Relaxed surfaces of Rh8Si5Zn3 (R3)

Miller indices refer to the conventional cell with roughly a = 6.7 Å, c = 16.4 Å. A slab's termination, or an adsorbate's site, needn't be the most stable one. Unless it was free, the lattice is the bulk crystal's, which may come from another functional.

A (01-12) slab (24 Rh, 15 Si and 9 Zn atoms), relaxed in r2SCAN with the first 16 atoms held:
48
Lattice="6.6794 0 0 0 6.6986 0 0 0 27.3174" pbc="T T F"
Rh 2.558 3.349 11.9
Rh 5.621 0 12.096
Zn 0.081 2.349 12.12
Si 3.361 5.632 12.085
Si 3.971 1.675 12.944
Zn 0.669 4.936 12.949
Rh 1.744 0.628 12.988
Rh 4.974 4.051 13.081
Rh 5.93 1.695 14.427
Zn 1.672 2.763 14.361
Rh 2.747 5.069 14.401
Si 5.04 6.091 14.45
Si 1.188 0 15.245
Rh 3.378 1.001 15.289
Si 4.334 3.349 15.382
Rh 6.634 4.302 15.418
Zn 3.387 5.618 7.347
Rh 5.747 6.661 7.286
Si 6.61 2.117 7.484
Rh 1.947 3.33 7.515
Zn 3.887 1.601 7.998
Rh 5.143 3.889 8.185
Si 0.567 5.104 8.153
Rh 1.59 0.618 8.45
Zn 4.944 6.064 9.6
Rh 5.952 1.691 9.742
Si 1.616 2.719 9.742
Rh 2.574 5.026 9.736
Si 4.468 3.407 10.444
Rh 6.673 4.367 10.568
Rh 3.291 0.97 10.692
Si 0.988 6.683 10.691
Rh 5.887 6.695 16.622
Si 0.018 2.286 16.819
Rh 2.287 3.368 16.817
Zn 3.437 5.703 16.854
Rh 1.651 0.702 17.667
Zn 4.055 1.602 17.701
Rh 5.1 4.031 17.674
Si 0.679 5.053 17.695
Rh 6.219 1.705 19.121
Si 1.746 2.796 19.212
Rh 2.751 4.948 19.163
Zn 4.991 6.186 19.304
Si 4.45 3.254 19.822
Rh 0.081 4.389 19.903
Si 1.054 6.59 19.859
Rh 3.148 1.17 20.071

A (01-12) slab (24 Rh, 15 Si and 9 Zn atoms), relaxed in r2SCAN with the first 16 atoms held:
48
Lattice="6.6794 0 0 0 6.6986 0 0 0 27.2499" pbc="T T F"
Rh 6.068 1.72 11.94
Zn 4.992 6.112 11.9
Si 1.681 2.741 11.989
Rh 2.571 5.044 11.966
Si 4.509 3.349 12.784
Rh 0.019 4.35 12.828
Si 0.976 0 12.921
Rh 3.275 0.953 12.957
Rh 2.558 3.349 14.169
Rh 5.621 0 14.365
Zn 0.081 2.349 14.389
Si 3.361 5.632 14.354
Si 3.971 1.675 15.213
Zn 0.669 4.936 15.218
Rh 1.744 0.628 15.256
Rh 4.974 4.051 15.35
Zn 1.574 2.816 7.127
Rh 2.803 5.06 7.307
Rh 5.996 1.688 7.42
Si 4.889 6.164 7.466
Si 1.118 0.007 7.986
Rh 3.241 1.098 8.115
Si 4.321 3.37 8.131
Rh 6.575 4.481 8.143
Si 0.021 2.309 9.579
Rh 5.886 6.686 9.579
Rh 2.248 3.354 9.661
Zn 3.39 5.741 9.666
Si 0.622 4.993 10.448
Zn 3.99 1.608 10.479
Rh 5.089 3.964 10.486
Rh 1.625 0.735 10.629
Zn 1.701 2.748 16.638
Rh 5.95 1.687 16.69
Rh 2.762 5.066 16.682
Si 5.034 6.09 16.701
Rh 3.41 0.971 17.543
Si 1.156 6.678 17.528
Rh 6.666 4.33 17.595
Si 4.347 3.338 17.711
Rh 5.746 0.004 18.885
Si 6.677 2.243 19.083
Rh 2.26 3.413 19.052
Zn 3.447 5.658 19.381
Rh 1.598 0.648 19.743
Si 0.707 5.129 19.748
Rh 5.238 3.899 19.883
Zn 3.986 1.669 19.98

A (12-32) slab (40 Rh, 25 Si and 15 Zn atoms), relaxed in r2SCAN with the first 19 atoms held:
80
Lattice="9.4597 0 0 -4.6892 10.5641 0 0 0 23.5188" pbc="T T F"
Rh 5.491 1.099 9.996
Si 6.359 6.396 9.991
Si 3.932 7.447 11.405
Rh 7.822 1.92 11.508
Rh 3.067 2.077 11.482
Si -0.662 7.263 11.467
Rh -0.617 9.745 11.642
Si 3.126 4.575 11.724
Rh 3.984 9.84 11.66
Si 0.754 2.846 11.819
Zn -1.694 4.556 11.753
Rh 1.677 8.181 11.822
Zn 5.519 2.924 11.863
Rh -2.96 8.101 11.926
Zn 1.607 0.07 12.013
Rh 5.309 5.592 12.025
Si 6.332 0.061 12.108
Rh 0.774 5.328 12.113
Si 3.905 1.112 13.523
Rh -1.767 4.346 7.249
Rh 3.214 4.032 7.428
Zn 2.992 6.671 7.407
Si 4.12 9.542 7.446
Si -0.715 9.585 7.383
Zn 6.33 2.199 7.516
Zn 0.869 5.026 7.517
Rh 3.983 1.347 7.562
Rh 8.785 1.425 7.555
Si 5.449 5.01 7.597
Si -1.654 6.677 7.575
Rh -3.042 10.209 7.56
Si 1.689 2.065 7.791
Rh 0.531 7.619 7.782
Rh 1.752 10.207 7.769
Rh 5.529 7.4 7.889
Si -0.868 3.187 9.214
Rh 3.119 8.384 9.33
Si 4.042 3.005 9.388
Rh -1.582 8.226 9.434
Rh -0.728 5.552 9.532
Rh 4.08 5.583 9.546
Zn 2.992 0.297 9.634
Si 7.871 0.419 9.568
Rh 6.346 3.946 9.699
Si 0.796 9.127 9.677
Zn -3.891 9.26 9.748
Rh 1.751 3.894 9.839
Zn 1.61 6.42 9.897
Rh 0.63 1.386 9.953
Si 8.72 0.924 13.589
Rh 3.167 6.186 13.565
Rh -1.569 6.308 13.594
Rh -0.651 3.372 13.699
Rh 3.937 3.536 13.78
Si -1.591 8.852 13.835
Zn 3.079 8.815 13.888
Rh 6.403 1.784 13.965
Rh 1.66 1.867 13.996
Si 5.545 7.035 13.979
Zn 0.849 7.131 14.012
Zn 6.377 4.334 14.096
Si 1.57 4.306 14.214
Rh -3.937 9.606 14.235
Rh 0.619 9.806 14.151
Rh -1.628 10.547 15.645
Rh 7.661 0.076 15.7
Si 4.203 5.264 15.724
Si -0.656 5.466 15.738
Rh 4.192 7.694 15.849
Rh -0.766 7.858 15.831
Si 7.802 2.468 15.862
Si 5.311 0.832 15.954
Rh 1.866 5.812 16.008
Rh 6.487 6.087 16.012
Zn 2.983 2.558 16.145
Zn 0.662 0.798 16.165
Rh 5.504 3.191 16.199
Rh 0.433 3.421 16.201
Zn 1.728 8.406 16.231
Si -3.029 8.488 16.219

A (0001) slab (16 Rh, 10 Si and 6 Zn atoms), relaxed in r2SCAN with the first 14 atoms held:
32
Lattice="6.6986 0 0 -3.3493 5.8012 0 0 0 25.2232" pbc="T T F"
Rh 0.628 1.519 10.848
Rh -2.348 4.498 10.848
Rh 1.72 5.586 10.848
Zn 2.763 0.44 11.701
Zn 4.936 2.172 11.701
Zn 2.349 3.188 11.701
Si 0 0 12.607
Rh 0 3.867 12.616
Rh 4.302 0.573 13.714
Rh 1.695 1.789 13.714
Rh 4.051 3.439 13.714
Si -0.608 2.285 14.453
Si 1.675 4.132 14.453
Si -1.066 5.185 14.453
Rh 0 0 7.493
Rh 0.867 2.562 8.315
Rh -1.564 3.77 8.315
Rh 0.697 5.271 8.315
Si 1.756 0.313 8.973
Si 5.549 1.364 8.973
Si 2.743 4.124 8.973
Rh 3.349 1.934 9.568
Si 0 3.867 10.146
Rh 0 0 15.033
Si 3.349 1.934 15.689
Rh 1.017 2.528 16.293
Rh -1.669 3.656 16.293
Rh 0.651 5.418 16.293
Zn 1.638 0.254 17.139
Zn 5.659 1.292 17.139
Zn 2.75 4.255 17.139
Si 0 3.867 17.924

A (2-1-16) slab (40 Rh, 25 Si and 15 Zn atoms), relaxed in r2SCAN with the first 22 atoms held:
80
Lattice="9.4597 0 0 -4.7163 10.5884 0 0 0 23.5446" pbc="T T F"
Rh 0.671 4.407 10.036
Zn -2.996 9.556 10.029
Si 1.645 9.568 9.996
Rh -1.623 5.2 11.396
Zn -0.749 10.447 11.4
Si 4.016 10.529 11.436
Rh -0.538 2.36 11.476
Rh 3.014 5.165 11.522
Rh 3.996 2.448 11.74
Si 5.582 5.975 11.733
Si 3.155 7.737 11.725
Zn -1.579 7.808 11.661
Rh 6.42 0.671 11.849
Si 0.716 6.036 11.917
Rh 1.665 0.745 11.991
Si 1.645 3.211 12.109
Zn 6.464 3.199 12.142
Rh 0.813 8.566 12.084
Rh 5.414 8.638 12.149
Zn -0.749 4.091 13.513
Si 4.016 4.173 13.549
Rh 3.121 9.432 13.508
Zn -0.764 2.016 7.17
Rh -1.799 7.347 7.328
Rh 3.175 7.459 7.283
Zn 3.051 10.008 7.307
Si 3.987 2.234 7.363
Rh 4.182 4.557 7.373
Rh -0.822 4.566 7.641
Si 1.039 8.276 7.65
Si -1.724 9.787 7.614
Rh 1.637 2.778 7.674
Zn 1.704 5.356 7.654
Rh 6.307 2.753 7.836
Si 6.367 5.254 7.808
Si 5.459 8.178 7.787
Rh 0.743 0.023 7.881
Rh 5.269 0.101 7.855
Rh 3.097 0.974 9.297
Zn 3.962 6.195 9.306
Si -0.762 6.28 9.293
Rh 7.745 0.887 9.375
Rh -0.551 8.686 9.407
Zn 3.117 3.625 9.524
Si 0.836 1.722 9.604
Si 7.849 3.52 9.599
Rh 3.969 8.804 9.657
Si 5.429 1.751 9.814
Rh -3.055 7.028 9.764
Rh 1.665 7.089 9.863
Rh 5.549 4.334 9.99
Rh 4.184 6.621 13.607
Rh -1.601 9.427 13.618
Zn 7.891 1.51 13.764
Rh -0.742 6.691 13.788
Si 3.154 1.423 13.861
Si 0.846 10.172 13.896
Rh 1.727 4.94 13.962
Rh 6.394 5 13.962
Si -3.961 10.205 14.051
Rh 0.845 2.231 14.22
Rh 5.415 2.266 14.243
Si -3.069 7.493 14.193
Zn 1.74 7.42 14.271
Rh 3.118 3.154 15.642
Rh 4.151 0.364 15.746
Si -0.626 8.482 15.721
Rh 8.796 0.33 15.805
Rh 7.709 3.118 15.783
Si -1.563 5.507 15.831
Si 0.711 3.92 15.9
Zn 4.011 8.335 15.897
Si 5.387 3.982 15.96
Zn 3.168 5.749 16.006
Rh -2.96 9.101 15.971
Rh 1.62 9.275 15.986
Si 6.475 1.01 16.156
Rh 5.688 6.343 16.19
Rh 0.526 6.332 16.255
Zn 1.744 1.059 16.388
